Relaxed surfaces of Sc7GeS5 (Cmcm)

Miller indices refer to the conventional cell with roughly a = 3.7 Å, b = 12.1 Å, c = 21.6 Å. A slab's termination, or an adsorbate's site, needn't be the most stable one. Unless it was free, the lattice is the bulk crystal's, which may come from another functional.

A (013) slab (8 Ge, 40 S and 56 Sc atoms), relaxed in r2SCAN with the first 41 atoms held:
104
Lattice="3.7074 0 0 0 42.1295 0 0 0 27.0634" pbc="T T F"
S 0 7.948 11.352
Ge 0 4.098 11.747
Sc 1.854 9.723 11.705
S 0 11.548 11.732
Sc 1.854 13.345 11.91
S 1.854 29.994 11.937
S 0 33.128 12.039
S 0 15.198 12.085
S 1.854 36.262 12.085
S 0 39.396 12.132
S 1.854 0.401 12.234
Sc 1.854 17.05 12.261
S 0 18.847 12.439
Ge 0 26.297 12.424
Sc 1.854 20.673 12.466
S 0 22.447 12.819
Sc 1.854 24.252 13.004
Sc 1.854 27.985 13.43
Sc 0 31.015 13.437
Sc 0 1.555 13.627
Sc 1.854 34.02 13.632
Sc 0 37.298 13.632
Sc 1.854 40.407 13.628
Sc 1.854 4.56 13.823
Sc 0 7.59 13.829
Sc 0 11.324 14.255
S 1.854 13.128 14.44
Ge 1.854 9.278 14.836
Sc 0 14.903 14.793
S 1.854 16.729 14.82
Sc 0 18.525 14.998
S 0 35.175 15.026
S 1.854 38.309 15.128
S 1.854 2.447 15.22
S 1.854 20.378 15.174
S 0 41.443 15.174
S 0 5.581 15.322
Sc 0 22.231 15.35
S 1.854 24.027 15.527
Ge 1.854 31.478 15.512
Sc 0 25.853 15.554
Sc 0 27.135 7.524
Sc 1.854 30.006 7.561
Sc 0 33.211 7.641
Sc 1.854 36.406 7.676
Sc 0 39.46 7.725
S 1.854 2.812 8.021
Sc 1.854 23.285 7.954
Sc 0 1.031 8.158
S 1.854 6.351 8.485
S 0 24.837 8.662
Ge 1.854 41.103 8.764
Sc 0 4.489 8.873
Sc 0 8.104 8.933
S 1.854 9.983 8.862
S 1.854 27.951 9
S 0 31.067 8.979
S 1.854 34.238 9.016
S 0 37.378 9.114
S 1.854 13.619 9.161
Sc 0 11.777 9.309
S 1.854 17.233 9.538
Sc 0 15.395 9.645
Ge 1.854 21.068 9.621
Sc 0 19.109 9.901
Sc 1.854 25.801 10.274
Sc 0 22.871 10.402
Sc 0 28.915 10.467
Sc 1.854 32.105 10.475
Sc 0 35.243 10.501
Sc 1.854 38.564 10.474
Sc 1.854 2.381 10.641
Sc 0 41.531 10.771
Sc 1.854 6.125 11.112
S 1.854 27.642 15.869
Sc 0 29.454 16.149
Sc 1.854 36.171 16.49
Sc 0 33.196 16.619
Sc 1.854 0.303 16.742
Sc 0 39.114 16.77
Sc 0 3.419 16.906
Sc 1.854 6.542 17.026
Sc 1.854 12.831 17.014
Sc 0 9.799 17.151
Sc 1.854 16.547 17.357
Ge 0 14.664 17.52
Sc 1.854 20.249 17.619
S 0 18.416 17.712
Sc 1.854 23.826 17.946
S 0 21.997 18.103
S 1.854 40.278 18.076
S 1.854 4.404 18.237
S 0 7.605 18.238
S 0 1.206 18.273
Sc 1.854 27.488 18.294
S 1.854 10.837 18.425
S 0 25.616 18.381
Sc 1.854 31.091 18.381
Ge 0 36.586 18.498
S 0 29.232 18.767
Sc 1.854 34.535 19.106
S 0 32.76 19.241
Sc 1.854 38.247 19.544
Sc 0 41.123 19.5
